Relaxed structures from a DFT study of Si on C's site near the interface of SiO2 on the polar faces of 4H-SiC

They can include metastable forms and reference structures, such as a clean host or a free molecule. Learned potentials proposed many of the starting structures, and made any amorphous part.

A periodic cell (C90H8O63Si121, charge +2), relaxed in HSE06:
282
Lattice="11.0972 0 0 -0.4268 11.089 0 -0.8096 0.6209 25.9901" pbc="T T T"
C 4.091 4.519 0.536
C 4.955 1.622 0.635
C 7.948 1.057 0.736
C 0.894 5.26 0.709
C 8.252 9.037 0.713
C 2.332 10.648 0.66
C 10.843 0.119 0.752
C 1.872 2.405 0.764
C 9.982 3.045 0.784
C 7.029 3.904 0.786
C 9.156 6.077 0.801
C 6.102 6.852 0.779
C 0.167 8.295 0.771
C 5.303 9.83 0.8
Si 2.726 5.666 1.078
Si 1.888 8.937 1.226
Si 3.631 2.841 1.263
Si 7.056 10.362 1.31
Si 1.449 0.692 1.359
Si 6.595 2.187 1.371
Si 0.567 3.558 1.396
Si 8.728 4.323 1.405
Si 5.717 5.083 1.35
Si -0.235 6.591 1.435
Si 7.872 7.331 1.395
Si 9.978 9.515 1.383
Si 4.026 11.071 1.355
Si 9.625 1.368 1.502
Si 5.14 8.191 1.524
C 2.761 5.859 3.052
C 1.934 8.814 3.143
C 1.474 0.671 3.235
C 6.595 2.159 3.244
C 3.624 2.89 3.168
C 5.728 5.107 3.219
C 7.039 10.322 3.206
C 4.035 11.046 3.226
C 9.602 1.394 3.329
C 0.614 3.613 3.258
C 8.736 4.365 3.266
C -0.223 6.58 3.274
C 7.876 7.328 3.253
C 4.874 8.084 3.28
C 10.001 9.527 3.251
Si 2.34 4.126 3.806
Si 4.442 6.323 3.833
Si 1.505 7.083 3.804
Si 6.169 0.442 3.877
Si 3.181 1.182 3.866
Si 0.213 1.897 3.922
Si 8.302 2.639 3.903
Si 5.308 3.38 3.869
Si 10.447 4.85 3.898
Si 7.442 5.593 3.879
Si 9.594 7.812 3.901
Si 6.635 8.594 3.893
Si 3.593 9.338 3.875
Si 0.627 10.031 3.855
Si 8.739 10.764 3.915
C 5.315 3.384 5.75
C 2.348 4.136 5.711
C 4.452 6.347 5.719
C 1.503 7.084 5.706
C 0.63 10.03 5.747
C 6.17 0.422 5.754
C 3.186 1.177 5.754
C 0.206 1.9 5.786
C 8.3 2.637 5.771
C 10.446 4.856 5.764
C 7.444 5.601 5.752
C 9.589 7.813 5.767
C 6.594 8.574 5.756
C 3.605 9.314 5.751
C 8.729 10.76 5.78
Si 1.485 0.67 6.403
Si 9.585 1.402 6.394
Si 6.59 2.143 6.39
Si 3.613 2.899 6.39
Si 0.644 3.634 6.378
Si 8.733 4.366 6.382
Si 5.73 5.115 6.371
Si 2.761 5.852 6.378
Si -0.206 6.585 6.366
Si 7.874 7.329 6.379
Si 4.879 8.073 6.379
Si 1.908 8.802 6.386
Si 10.018 9.537 6.402
Si 7.02 10.292 6.414
Si 4.037 11.035 6.401
C 0.651 3.634 8.248
C 8.736 4.364 8.247
C 5.728 5.12 8.241
C -0.203 6.589 8.235
C 7.867 7.341 8.239
C 1.483 0.674 8.283
C 9.582 1.398 8.255
C 6.585 2.133 8.26
C 3.615 2.892 8.278
C 2.761 5.849 8.268
C 4.888 8.071 8.261
C 1.91 8.802 8.268
C 10.018 9.542 8.276
C 7.018 10.289 8.29
C 4.038 11.027 8.284
Si 6.995 3.865 8.84
Si 9.171 6.122 8.827
Si 7.879 0.927 8.925
Si 4.885 1.66 8.945
Si 1.913 2.406 8.925
Si 10.047 3.112 8.851
Si 4.035 4.615 8.919
Si 1.057 5.352 8.911
Si 6.168 6.839 8.894
Si 3.191 7.571 8.918
Si 0.204 8.307 8.903
Si 8.303 9.055 8.909
Si 5.312 9.791 8.929
Si 2.334 10.527 8.917
Si -0.659 11.273 8.911
C 10.059 3.1 10.705
C 6.987 3.855 10.683
C 9.169 6.128 10.669
C 7.883 0.93 10.825
C 1.912 2.415 10.824
C 4.041 4.615 10.819
C 1.057 5.348 10.813
C 6.17 6.837 10.783
C 3.198 7.573 10.818
C 0.199 8.301 10.786
C 8.3 9.053 10.796
C 5.313 9.79 10.825
C 2.331 10.529 10.799
C -0.664 11.281 10.795
C 4.883 1.656 10.865
Si 8.738 4.361 11.092
Si 1.476 0.681 11.408
Si 5.775 5.099 11.391
Si -0.251 6.567 11.398
Si 7.888 7.306 11.39
Si 1.901 8.804 11.421
Si 10.019 9.549 11.396
Si 7.023 10.287 11.446
Si 9.592 1.433 11.456
Si 6.609 2.171 11.453
Si 3.604 2.907 11.502
Si 0.609 3.628 11.459
Si 2.768 5.848 11.456
Si 4.906 8.066 11.469
Si 4.024 11.003 11.482
C 8.744 4.344 12.813
C 1.48 0.683 13.263
C 5.822 5.086 13.268
C -0.279 6.536 13.295
C 7.907 7.274 13.282
C 1.883 8.799 13.293
C 10.021 9.564 13.261
C 7.022 10.287 13.335
C 9.587 1.459 13.424
C 6.625 2.182 13.379
C 0.569 3.633 13.408
C 2.788 5.862 13.358
C 4.926 8.058 13.408
C 4.021 10.983 13.4
C 3.586 2.927 13.46
Si 10.198 4.798 13.843
Si 7.644 5.441 13.79
Si 9.603 7.819 13.843
Si 8.361 2.887 13.871
Si 4.559 6.3 13.923
Si 1.426 7.074 13.897
Si 0.622 10.05 13.88
Si 8.735 10.783 13.927
Si 6.166 0.438 13.967
Si 3.165 1.152 13.962
Si 0.228 1.88 13.988
Si 5.353 3.418 13.958
Si 2.251 4.2 14.047
Si 6.672 8.531 13.967
Si 3.561 9.217 14.034
C 8.725 4.411 15.129
H 1.27 7.143 15.346
O 9.553 7.951 15.473
O 0.676 10.218 15.525
O 6.017 0.473 15.585
O 2.956 1.036 15.594
O 0.427 1.663 15.648
O 5.516 3.624 15.59
O 4.791 6.157 15.554
O 7.009 8.569 15.598
O 8.746 10.524 15.558
O 2.002 4.482 15.668
O 3.341 8.933 15.655
Si 8.508 9.014 16.123
Si 1.528 0.551 16.206
H 8.708 4.453 16.213
Si 5.188 4.908 16.515
Si 6.212 0.761 17.143
H 10.4 1.77 17.068
Si 2.415 5.125 17.105
O 2.466 6.74 17.105
Si 3.084 8.239 17.11
O 7.431 1.801 17.302
O 3.892 4.55 17.415
O 6.272 5.281 17.65
O 8.793 8.965 17.693
O 4.894 1.427 17.843
O 4.529 8.212 17.831
O 6.1 10.411 17.833
O 1.209 11.497 17.814
O 10.011 1.556 17.926
O 2.068 9.085 18.053
Si 8.599 2.16 18.354
O 1.533 4.59 18.358
O 8.701 3.776 18.519
Si 5.629 9.076 18.609
O 8.978 6.482 18.681
Si 8.436 7.99 18.921
Si 1.476 10.316 18.905
O 6.823 8.081 19.03
Si 4.575 2.246 19.206
Si 5.884 5.061 19.242
O 3.02 2.638 19.38
O 5.52 3.5 19.449
Si 8.693 5.088 19.464
O 8.163 1.423 19.738
Si 1.882 3.732 19.695
H 4.821 5.944 19.716
O 0.12 10.028 19.723
O 4.978 9.604 19.997
O 7.227 5.277 20.121
O 2.564 10.672 20.098
O 0.529 3.005 20.215
O 9.108 8.562 20.27
O 4.982 1.208 20.402
O 9.777 4.861 20.635
Si 4.097 10.781 20.587
Si -0.983 9.677 20.845
O 2.362 4.697 20.947
Si 8.668 1.142 21.228
Si -0.554 3.592 21.275
O 9.233 10.954 21.318
O 9.498 2.449 21.706
O 1.072 6.738 21.997
O 7.317 0.905 22.152
O -0.226 9.048 22.154
O 4.463 10.6 22.249
Si 1.572 5.218 22.263
O 0.313 4.212 22.518
Si 0.157 7.689 22.918
Si 3.017 9.351 22.961
Si 5.624 11.576 23.048
O 9.9 6.857 23.267
O 5.109 1.556 23.743
O 2.404 5.332 23.654
O 2.427 10.446 24.004
O 8.73 4.48 24.123
O 9.682 2.042 24.316
O 4.357 3.783 24.271
O 4.838 6.209 24.277
O 1.03 8.078 24.287
O 6.449 8.356 24.336
O 6.136 10.744 24.317
O -0.021 11.323 24.298
O 2.561 1.837 24.387
O 8.672 10.383 24.353
Si 9.488 5.891 24.483
Si 4.091 2.286 24.742
Si 3.646 5.148 24.654
O 3.613 8.384 24.732
Si 1.492 11.496 24.801
Si 5.141 7.624 24.948
Si 7.26 9.723 24.858
Si 9.602 11.65 24.878
Si 8.737 3.134 25.055
O -0.202 5.667 25.299
O 7.379 2.16 25.352
O 8.447 6.791 25.36
Si 2.082 8.089 25.56
H 0.993 3.055 25.661
H 6.233 4.512 25.681
H -0.734 8.877 25.672
H 4.49 10.404 25.704

A periodic cell (C90H8O63Si121, charge +1, net moment 1 μB), relaxed in HSE06:
282
Lattice="11.0972 0 0 -0.4268 11.089 0 -0.8096 0.6209 25.9901" pbc="T T T"
Si 3.165 7.553 0.388
C 4.082 4.546 0.528
C 7.992 1.075 0.735
C 4.969 1.634 0.664
C 6.174 6.886 0.666
C 8.295 9.057 0.704
C 2.353 10.624 0.741
C 10.876 0.126 0.781
C 1.897 2.399 0.792
C 10.015 3.049 0.807
C 7.051 3.911 0.777
C 0.927 5.242 0.766
C 9.214 6.079 0.797
C 0.191 8.298 0.823
C 5.375 9.876 0.807
Si 3.655 2.854 1.269
Si 5.744 5.135 1.29
Si 2.711 5.604 1.279
Si 7.893 7.344 1.346
Si 7.09 10.377 1.296
Si 1.47 0.698 1.402
Si 6.622 2.195 1.366
Si 0.584 3.548 1.428
Si 8.753 4.332 1.398
Si 5.071 8.185 1.444
Si 1.809 8.999 1.449
Si 9.985 9.529 1.405
Si 4.073 11.069 1.383
Si 9.649 1.377 1.519
Si -0.206 6.585 1.471
C 6.615 2.164 3.246
C 3.638 2.895 3.188
C 5.745 5.125 3.191
C 2.766 5.82 3.183
C 7.895 7.331 3.23
C 7.062 10.329 3.209
C 1.488 0.674 3.278
C 9.62 1.397 3.348
C 0.632 3.611 3.293
C 8.753 4.371 3.267
C -0.203 6.581 3.31
C 4.918 8.09 3.276
C 1.917 8.833 3.284
C 10.018 9.533 3.278
C 4.057 11.046 3.255
Si 4.472 6.341 3.847
Si 6.194 0.444 3.881
Si 3.205 1.183 3.886
Si 0.225 1.901 3.949
Si 8.316 2.646 3.906
Si 5.329 3.396 3.858
Si 2.354 4.108 3.874
Si 10.458 4.85 3.915
Si 7.455 5.605 3.862
Si 1.512 7.074 3.876
Si 9.6 7.814 3.908
Si 6.637 8.592 3.88
Si 3.633 9.33 3.901
Si 0.622 10.051 3.931
Si 8.745 10.767 3.927
C 7.456 5.606 5.748
C 4.47 6.351 5.739
C 6.186 0.426 5.765
C 3.199 1.177 5.777
C 0.215 1.902 5.812
C 8.312 2.642 5.779
C 5.328 3.39 5.751
C 2.357 4.123 5.763
C 10.457 4.857 5.784
C 1.511 7.081 5.759
C 9.6 7.816 5.78
C 6.615 8.577 5.759
C 3.625 9.313 5.779
C 0.632 10.041 5.803
C 8.74 10.764 5.795
Si 1.496 0.679 6.43
Si 9.592 1.405 6.405
Si 6.601 2.148 6.392
Si 3.631 2.897 6.41
Si 0.651 3.634 6.405
Si 8.74 4.37 6.387
Si 5.746 5.119 6.375
Si 2.779 5.849 6.401
Si -0.201 6.586 6.387
Si 7.883 7.333 6.382
Si 4.903 8.074 6.389
Si 1.923 8.806 6.411
Si 10.021 9.54 6.423
Si 7.032 10.29 6.419
Si 4.054 11.036 6.413
C 5.738 5.12 8.249
C 7.874 7.339 8.246
C 1.491 0.68 8.306
C 9.587 1.4 8.267
C 6.592 2.135 8.266
C 3.627 2.892 8.297
C 0.655 3.636 8.271
C 8.741 4.365 8.256
C 2.772 5.849 8.288
C -0.199 6.59 8.254
C 4.899 8.071 8.273
C 1.919 8.805 8.289
C 10.021 9.543 8.294
C 7.026 10.29 8.298
C 4.048 11.029 8.297
Si 7.002 3.866 8.846
Si 9.175 6.122 8.836
Si 7.885 0.928 8.93
Si 1.922 2.41 8.94
Si 10.05 3.114 8.862
Si 4.046 4.616 8.93
Si 1.064 5.354 8.924
Si 6.176 6.838 8.9
Si 3.201 7.573 8.929
Si 0.209 8.308 8.914
Si 8.307 9.053 8.916
Si 5.32 9.791 8.934
Si 2.343 10.531 8.928
Si -0.655 11.275 8.922
Si 4.895 1.66 8.955
C 10.059 3.1 10.715
C 6.989 3.854 10.691
C 9.17 6.126 10.677
C 7.885 0.93 10.83
C 1.915 2.418 10.835
C 4.046 4.616 10.828
C 1.06 5.349 10.824
C 6.173 6.836 10.789
C 3.2 7.574 10.825
C 0.2 8.301 10.794
C 8.302 9.051 10.8
C 5.316 9.789 10.829
C 2.334 10.531 10.807
C -0.662 11.282 10.804
C 4.888 1.657 10.874
Si 8.739 4.36 11.1
Si 1.478 0.683 11.413
Si 5.779 5.099 11.397
Si -0.251 6.566 11.403
Si 7.889 7.304 11.393
Si 1.902 8.805 11.422
Si 10.02 9.549 11.4
Si 7.027 10.286 11.443
Si 9.593 1.433 11.463
Si 6.612 2.171 11.46
Si 3.608 2.909 11.508
Si 0.609 3.628 11.464
Si 2.771 5.849 11.461
Si 4.907 8.065 11.47
Si 4.028 11.003 11.485
C 8.742 4.342 12.82
C 1.478 0.684 13.264
C 5.822 5.086 13.273
C -0.282 6.535 13.296
C 7.904 7.272 13.28
C 1.878 8.8 13.288
C 10.019 9.562 13.263
C 7.023 10.283 13.323
C 9.585 1.457 13.43
C 6.624 2.182 13.387
C 0.565 3.631 13.407
C 2.786 5.863 13.361
C 4.92 8.059 13.403
C 4.021 10.983 13.398
C 3.585 2.928 13.46
Si 10.196 4.796 13.848
Si 7.642 5.44 13.796
Si 9.599 7.817 13.842
Si 8.359 2.886 13.88
Si 4.556 6.302 13.925
Si 1.422 7.077 13.894
Si 0.62 10.051 13.881
Si 8.731 10.779 13.927
Si 6.171 0.429 13.959
Si 3.165 1.153 13.957
Si 0.226 1.879 13.991
Si 5.35 3.419 13.964
Si 2.246 4.199 14.042
Si 6.664 8.529 13.952
Si 3.553 9.218 14.029
C 8.724 4.412 15.136
H 1.255 7.151 15.339
O 9.538 7.946 15.47
O 0.67 10.222 15.522
O 6.058 0.418 15.57
O 2.955 1.036 15.583
O 0.426 1.665 15.648
O 5.504 3.633 15.592
O 4.786 6.165 15.552
O 6.985 8.561 15.579
O 3.305 8.936 15.639
O 8.732 10.514 15.555
O 1.978 4.479 15.655
Si 8.479 9.002 16.109
Si 1.531 0.553 16.204
H 8.708 4.453 16.221
Si 5.169 4.915 16.519
Si 6.209 0.734 17.129
H 10.391 1.748 17.091
Si 2.377 5.13 17.092
O 2.404 6.743 17.08
Si 3.034 8.239 17.093
O 7.442 1.758 17.296
O 3.859 4.574 17.4
O 4.88 1.46 17.711
O 6.248 5.269 17.66
O 8.717 8.931 17.675
O 4.486 8.178 17.777
O 1.227 11.509 17.802
O 10.002 1.534 17.948
O 6.039 10.394 17.859
O 2.036 9.091 18.038
O 1.489 4.581 18.329
Si 8.587 2.148 18.362
O 8.691 3.768 18.493
Si 5.534 9.053 18.615
O 8.911 6.461 18.701
Si 8.327 7.96 18.895
Si 1.441 10.32 18.903
O 6.72 8.029 18.997
Si 4.52 2.204 19.104
O 2.949 2.554 19.21
Si 5.841 5.026 19.249
O 5.427 3.478 19.411
Si 8.659 5.054 19.475
Si 1.86 3.657 19.62
O -0.002 10.043 19.564
H 4.8 5.931 19.728
O 8.131 1.462 19.758
O 4.824 9.535 19.971
O 7.188 5.201 20.132
O 4.918 1.146 20.247
O 0.489 2.981 20.156
O 8.951 8.607 20.217
O 2.463 10.628 20.15
O 9.748 4.829 20.642
Si 4.022 10.752 20.632
Si 10.018 9.698 20.709
O 2.458 4.526 20.883
Si 8.632 1.159 21.251
Si -0.549 3.566 21.264
O 9.203 10.972 21.277
O 1.015 6.549 21.59
O 9.505 2.44 21.73
O -0.284 8.965 21.906
Si 1.641 5.149 22.134
O 7.317 0.942 22.192
O 4.501 10.681 22.183
O 0.389 4.15 22.474
Si 0.237 7.601 22.533
Si 5.604 11.507 23.041
O 10.096 6.806 23.233
O 2.489 5.427 23.499
O 1.409 8.06 23.544
O 5.193 1.511 23.866
O 4.198 8.444 23.969
O 8.885 4.492 24.143
O 2.476 10.354 24.132
Si 2.643 8.765 24.246
O 9.795 2.061 24.347
O 4.25 3.739 24.252
O 4.967 6.095 24.324
O 6.804 8.226 24.315
O 6.183 10.622 24.26
O 0.025 11.265 24.349
O 2.59 1.746 24.429
O 8.747 10.409 24.353
Si 9.675 5.895 24.485
Si 3.649 5.165 24.607
Si 4.105 2.244 24.768
Si 5.363 7.599 24.753
Si 7.359 9.696 24.829
Si 1.529 11.42 24.872
Si 9.66 11.657 24.903
Si 8.822 3.142 25.067
O 7.47 2.158 25.349
O -0.022 5.708 25.331
O 8.653 6.791 25.377
H 1.005 3.034 25.689
H 6.269 4.506 25.673
H -0.623 8.906 25.719
H 4.54 10.462 25.706

A periodic cell (C90H8O63Si121), relaxed in HSE06:
282
Lattice="11.0972 0 0 -0.4268 11.089 0 -0.8096 0.6209 25.9901" pbc="T T T"
Si 3.157 7.582 0.44
C 4.083 4.538 0.539
C 7.983 1.07 0.748
C 4.957 1.619 0.673
C 6.228 6.869 0.681
C 8.269 9.06 0.717
C 10.859 0.129 0.794
C 1.885 2.404 0.805
C 10.01 3.049 0.82
C 7.048 3.9 0.79
C 0.934 5.25 0.787
C 9.223 6.071 0.824
C 0.115 8.317 0.849
C 5.361 9.865 0.821
C 2.323 10.629 0.755
Si 3.649 2.851 1.272
Si 5.751 5.137 1.291
Si 2.72 5.617 1.273
Si 7.9 7.328 1.349
Si 7.064 10.367 1.299
Si 1.461 0.696 1.406
Si 6.611 2.186 1.37
Si 0.582 3.557 1.435
Si 8.749 4.33 1.408
Si 5.055 8.133 1.41
Si 1.771 8.957 1.411
Si 9.95 9.527 1.412
Si 4.051 11.043 1.384
Si 9.639 1.375 1.525
Si -0.208 6.59 1.476
C 3.629 2.89 3.196
C 5.74 5.119 3.2
C 2.761 5.816 3.192
C 7.893 7.327 3.242
C 7.05 10.325 3.22
C 1.475 0.673 3.287
C 6.604 2.158 3.255
C 0.623 3.609 3.305
C 8.745 4.365 3.281
C -0.21 6.577 3.322
C 4.919 8.081 3.276
C 1.897 8.83 3.283
C 10 9.536 3.292
C 4.043 11.038 3.262
C 9.609 1.395 3.359
Si 4.466 6.342 3.844
Si 6.179 0.435 3.88
Si 3.193 1.175 3.885
Si 8.306 2.642 3.909
Si 5.319 3.392 3.858
Si 2.347 4.108 3.874
Si 10.451 4.849 3.919
Si 7.448 5.603 3.865
Si 1.507 7.076 3.872
Si 9.592 7.812 3.91
Si 6.622 8.583 3.875
Si 3.619 9.311 3.883
Si 0.615 10.041 3.925
Si 8.732 10.763 3.931
Si 0.215 1.897 3.952
C 4.462 6.345 5.745
C 6.174 0.42 5.771
C 3.189 1.172 5.783
C 0.205 1.899 5.821
C 8.302 2.637 5.787
C 5.318 3.385 5.758
C 2.348 4.118 5.77
C 10.448 4.853 5.793
C 7.448 5.602 5.757
C 1.502 7.076 5.766
C 9.592 7.812 5.79
C 6.607 8.572 5.765
C 3.615 9.305 5.776
C 0.621 10.038 5.809
C 8.728 10.762 5.805
Si 1.486 0.673 6.429
Si 9.582 1.401 6.406
Si 6.59 2.141 6.391
Si 3.621 2.891 6.409
Si 0.642 3.629 6.405
Si 8.731 4.366 6.388
Si 5.736 5.114 6.374
Si 2.77 5.845 6.399
Si -0.209 6.582 6.387
Si 7.874 7.33 6.382
Si 4.894 8.069 6.384
Si 1.914 8.801 6.406
Si 10.012 9.536 6.422
Si 7.021 10.284 6.418
Si 4.043 11.027 6.407
C 1.481 0.675 8.312
C 9.578 1.395 8.274
C 6.583 2.129 8.272
C 3.618 2.886 8.302
C 0.646 3.631 8.277
C 8.732 4.36 8.263
C 5.729 5.114 8.255
C 2.763 5.844 8.293
C -0.209 6.585 8.26
C 7.865 7.334 8.253
C 4.89 8.066 8.277
C 1.91 8.8 8.293
C 10.012 9.538 8.3
C 7.016 10.284 8.304
C 4.037 11.023 8.3
Si 6.992 3.86 8.847
Si 9.165 6.117 8.837
Si 7.875 0.922 8.93
Si 1.912 2.405 8.94
Si 10.04 3.109 8.864
Si 4.037 4.61 8.93
Si 1.055 5.349 8.924
Si 6.166 6.833 8.899
Si 3.191 7.568 8.927
Si 0.2 8.303 8.913
Si 8.297 9.048 8.916
Si 5.309 9.785 8.934
Si 2.333 10.525 8.928
Si -0.664 11.27 8.922
Si 4.885 1.653 8.954
C 10.05 3.094 10.72
C 6.98 3.848 10.695
C 9.161 6.12 10.681
C 7.875 0.924 10.835
C 1.906 2.412 10.84
C 4.037 4.61 10.833
C 1.05 5.343 10.828
C 6.163 6.83 10.793
C 3.19 7.568 10.829
C 0.191 8.295 10.798
C 8.292 9.045 10.805
C 5.306 9.784 10.833
C 2.324 10.525 10.811
C -0.672 11.276 10.809
C 4.878 1.651 10.878
Si 8.729 4.354 11.101
Si 1.469 0.677 11.414
Si 5.769 5.093 11.397
Si -0.26 6.561 11.403
Si 7.879 7.298 11.393
Si 1.893 8.799 11.422
Si 10.01 9.543 11.401
Si 7.017 10.28 11.444
Si 9.583 1.427 11.463
Si 6.602 2.165 11.461
Si 3.599 2.902 11.508
Si 0.6 3.623 11.465
Si 2.762 5.844 11.462
Si 4.897 8.06 11.47
Si 4.018 10.998 11.485
C 8.732 4.336 12.823
C 1.469 0.677 13.267
C 5.812 5.08 13.276
C -0.292 6.529 13.3
C 7.894 7.266 13.284
C 1.869 8.794 13.292
C 10.009 9.556 13.267
C 7.014 10.277 13.326
C 9.575 1.451 13.436
C 6.614 2.175 13.39
C 0.556 3.625 13.412
C 2.777 5.857 13.365
C 4.91 8.053 13.407
C 4.011 10.977 13.402
C 3.576 2.921 13.465
Si 10.187 4.79 13.85
Si 7.632 5.434 13.798
Si 9.589 7.811 13.843
Si 8.349 2.88 13.881
Si 4.547 6.296 13.926
Si 1.413 7.071 13.895
Si 0.61 10.045 13.883
Si 8.721 10.772 13.93
Si 6.162 0.423 13.961
Si 3.155 1.146 13.96
Si 0.217 1.872 13.994
Si 5.341 3.413 13.966
Si 2.236 4.194 14.045
Si 6.654 8.523 13.953
Si 3.544 9.212 14.031
C 8.714 4.406 15.139
H 1.246 7.145 15.341
O 9.529 7.938 15.472
O 0.659 10.214 15.525
O 6.051 0.412 15.574
O 2.945 1.027 15.587
O 5.496 3.626 15.595
O 4.778 6.159 15.555
O 6.975 8.553 15.582
O 3.296 8.93 15.643
O 8.722 10.505 15.559
O 0.418 1.658 15.652
O 1.969 4.474 15.659
Si 8.469 8.993 16.112
Si 1.52 0.545 16.209
H 8.698 4.446 16.224
Si 5.16 4.909 16.521
Si 6.2 0.728 17.134
H 10.378 1.745 17.088
Si 2.369 5.123 17.097
O 2.397 6.737 17.083
Si 3.026 8.234 17.097
O 7.433 1.751 17.304
O 3.851 4.569 17.402
O 4.868 1.453 17.711
O 6.239 5.262 17.663
O 8.708 8.919 17.678
O 4.479 8.172 17.779
O 1.217 11.498 17.806
O 9.992 1.527 17.945
O 6.03 10.387 17.862
O 2.027 9.084 18.042
O 1.482 4.577 18.334
Si 8.579 2.138 18.371
O 8.681 3.758 18.5
Si 5.525 9.047 18.622
O 8.9 6.45 18.707
Si 8.32 7.951 18.902
Si 1.431 10.311 18.912
O 6.712 8.024 19.001
Si 4.507 2.194 19.106
O 2.938 2.549 19.209
Si 5.832 5.016 19.252
O 5.418 3.468 19.409
Si 8.652 5.043 19.485
Si 1.851 3.653 19.629
O -0.011 10.033 19.57
H 4.791 5.921 19.73
O 8.128 1.446 19.762
O 4.811 9.527 19.973
O 7.178 5.191 20.136
O 4.908 1.136 20.245
O 0.478 2.975 20.155
O 8.945 8.598 20.221
O 2.455 10.622 20.154
O 9.74 4.817 20.65
Si 4.013 10.744 20.646
Si 10.015 9.684 20.725
O 2.452 4.518 20.888
Si 8.623 1.145 21.262
Si -0.553 3.556 21.275
O 9.195 10.958 21.28
O 1.001 6.53 21.596
O 9.498 2.428 21.729
O -0.285 8.947 21.911
Si 1.639 5.139 22.15
O 7.304 0.934 22.19
O 4.498 10.676 22.188
O 0.39 4.13 22.478
Si 0.248 7.591 22.557
Si 5.594 11.505 23.058
O 10.102 6.802 23.252
O 2.488 5.412 23.506
O 1.441 8.052 23.527
O 5.178 1.518 23.858
O 4.199 8.448 24.008
O 8.893 4.486 24.147
O 2.462 10.347 24.147
O 4.242 3.735 24.261
O 4.96 6.095 24.328
O 6.798 8.236 24.308
Si 2.639 8.756 24.305
O 6.177 10.631 24.272
O 2.58 1.739 24.432
O 9.783 2.056 24.353
O 8.733 10.412 24.362
O 0.013 11.268 24.354
Si 9.673 5.893 24.509
Si 3.648 5.164 24.628
Si 4.091 2.239 24.779
Si 5.368 7.596 24.782
Si 7.348 9.696 24.848
Si 1.517 11.413 24.893
Si 9.65 11.654 24.921
Si 8.817 3.14 25.081
O -0.023 5.703 25.345
O 7.462 2.159 25.358
O 8.632 6.772 25.388
H 0.995 3.036 25.702
H 6.268 4.5 25.686
H -0.678 8.901 25.744
H 4.516 10.463 25.72
